Relaxed point defects in ScHfZn4 (F-43m)

Each is one defect in a periodic cell, named by the atoms that it adds and removes. Nearby atoms may have rearranged, and its site needn't be the most stable one. Unless it was free, the lattice is the bulk crystal's, which may come from another functional.

One Zn vacancy (Hf8Sc8Zn31, net moment 12.8 μB), relaxed in r2SCAN:
47
Lattice="0 -7.3188 -7.3188 7.3188 0 7.3188 -7.3188 -7.3188 0" pbc="T T T"
Sc -3.664 -10.983 -7.314
Hf -5.492 -12.811 -5.492
Hf -1.832 -9.151 -5.494
Zn 0.904 -8.239 -4.569
Zn -0.92 -6.414 -4.569
Zn -2.737 -11.85 -4.532
Zn -4.532 -10.055 -4.532
Sc -3.664 -14.633 -3.664
Sc -7.314 -10.983 -3.664
Zn -4.532 -11.85 -2.737
Zn -0.94 -8.259 -2.745
Zn 0.915 -6.404 -2.749
Hf -1.832 -12.813 -1.832
Hf -5.494 -9.151 -1.832
Hf 1.814 -9.144 -1.825
Hf -1.825 -5.504 -1.825
Zn 0.904 -11.888 -0.92
Zn -0.94 -10.064 -0.94
Zn -2.745 -8.259 -0.94
Zn 4.569 -8.234 -0.915
Zn -4.569 -6.414 -0.92
Zn 2.751 -6.399 -0.917
Zn 0.92 -4.568 -0.917
Zn -0.915 -2.75 -0.915
Sc 0.005 -7.314 0.005
Sc 3.647 -3.672 0.023
Zn -0.92 -11.888 0.904
Zn 0.915 -10.068 0.915
Zn -4.569 -8.239 0.904
Zn 2.751 -8.236 0.92
Zn -2.749 -6.404 0.915
Zn 4.572 -6.408 0.911
Zn -0.917 -4.568 0.92
Zn 0.911 -2.747 0.911
Hf -1.825 -9.144 1.814
Hf 1.823 -5.496 1.823
Zn 4.577 -4.57 2.749
Zn 2.749 -2.742 2.749
Zn 0.92 -8.236 2.751
Zn -0.917 -6.399 2.751
Sc 3.647 -7.296 3.647
Sc 0.023 -3.672 3.647
Zn -0.915 -8.234 4.569
Zn 0.911 -6.408 4.572
Zn 2.749 -4.57 4.577
Zn 4.573 -2.746 4.573
Sc 7.315 -0.003 7.315
